Relaxed structures from a DFT study of gaseous Sn(tBu)(NMe2)2; name: (tert-butyl)bis(dimethylamido)tin

They can include metastable forms and fragments. An ion may have rearranged or come apart. Learned potentials proposed many of the starting structures.

The neutral form of Sn(tBu)(NMe2)2 (8 C, 21 H, 2 N and 1 Sn atoms, doublet), relaxed in ωB97X-D3(BJ):
32
pbc="F F F"
Sn 0.758 -0.41 0.497
C 1.538 2.211 -0.763
C 0.469 1.763 0.235
C 0.618 2.515 1.556
C -0.926 1.941 -0.368
H 1.46 1.658 -1.712
H 2.557 2.071 -0.365
H 1.417 3.287 -0.99
H -0.133 2.209 2.302
H 1.615 2.363 2.001
H 0.491 3.602 1.39
H -1.101 3.009 -0.603
H -1.032 1.369 -1.303
H -1.724 1.616 0.318
C -0.425 -1.866 -1.949
N 0.686 -1.107 -1.419
C 1.913 -1.3 -2.159
H -1.339 -1.66 -1.373
H -0.617 -1.581 -3.003
H -0.251 -2.963 -1.939
H 2.729 -0.696 -1.728
H 1.791 -0.989 -3.216
H 2.254 -2.357 -2.168
C -1.667 -0.559 2.343
N -0.962 -1.203 1.255
C -1.092 -2.646 1.302
H -1.538 0.533 2.304
H -1.331 -0.903 3.344
H -2.753 -0.764 2.279
H -0.77 -3.074 2.274
H -0.488 -3.119 0.513
H -2.145 -2.952 1.143

The cation of Sn(tBu)(NMe2)2 (8 C, 21 H, 2 N and 1 Sn atoms, charge +1, singlet), relaxed in ωB97X-D3(BJ):
32
pbc="F F F"
Sn -0.096 0.101 0.178
C 1.981 -1.254 -1.453
C 0.763 -0.363 -1.735
C 1.188 0.935 -2.429
C -0.306 -1.104 -2.546
H 2.446 -1.524 -2.417
H 2.748 -0.737 -0.854
H 1.714 -2.194 -0.947
H 1.935 1.495 -1.848
H 0.333 1.595 -2.643
H 1.651 0.674 -3.396
H 0.128 -1.388 -3.52
H -1.186 -0.474 -2.748
H -0.646 -2.028 -2.056
C 0.257 3.069 0.431
N 0.018 1.802 1.118
C -0.134 1.938 2.564
H -0.582 3.765 0.598
H 0.361 2.922 -0.652
H 1.179 3.546 0.806
H 0.723 2.5 2.973
H -1.058 2.484 2.824
H -0.152 0.957 3.057
C -1.978 -0.958 2.295
N -1.051 -1.25 1.206
C -0.911 -2.675 0.918
H -1.585 -1.309 3.265
H -2.181 0.119 2.366
H -2.939 -1.466 2.11
H -0.534 -3.216 1.803
H -0.203 -2.847 0.096
H -1.883 -3.114 0.634

The anion of Sn(tBu)(NMe2)2 (8 C, 21 H, 2 N and 1 Sn atoms, charge -1, singlet), relaxed in ωB97X-D3(BJ):
32
pbc="F F F"
Sn 0.707 -0.205 1.085
C 1.194 2.166 -0.757
C -0.01 1.687 0.058
C -0.337 2.733 1.126
C -1.21 1.501 -0.867
H 1.452 1.448 -1.553
H 2.094 2.286 -0.124
H 0.998 3.151 -1.238
H -1.211 2.443 1.735
H 0.508 2.879 1.824
H -0.568 3.722 0.672
H -1.508 2.467 -1.335
H -0.989 0.795 -1.682
H -2.089 1.103 -0.334
C 2.83 -1.275 -0.885
N 1.423 -1.242 -0.613
C 0.631 -1.485 -1.784
H 3.405 -1.086 0.039
H 3.16 -2.263 -1.285
H 3.161 -0.514 -1.636
H -0.439 -1.475 -1.525
H 0.861 -2.477 -2.241
H 0.791 -0.732 -2.596
C -2.17 -0.729 1.885
N -1.166 -1.242 0.989
C -1.052 -2.673 1.129
H -2.246 0.369 1.801
H -1.977 -0.959 2.963
H -3.178 -1.143 1.655
H -0.813 -3.006 2.171
H -0.252 -3.056 0.474
H -1.999 -3.188 0.847
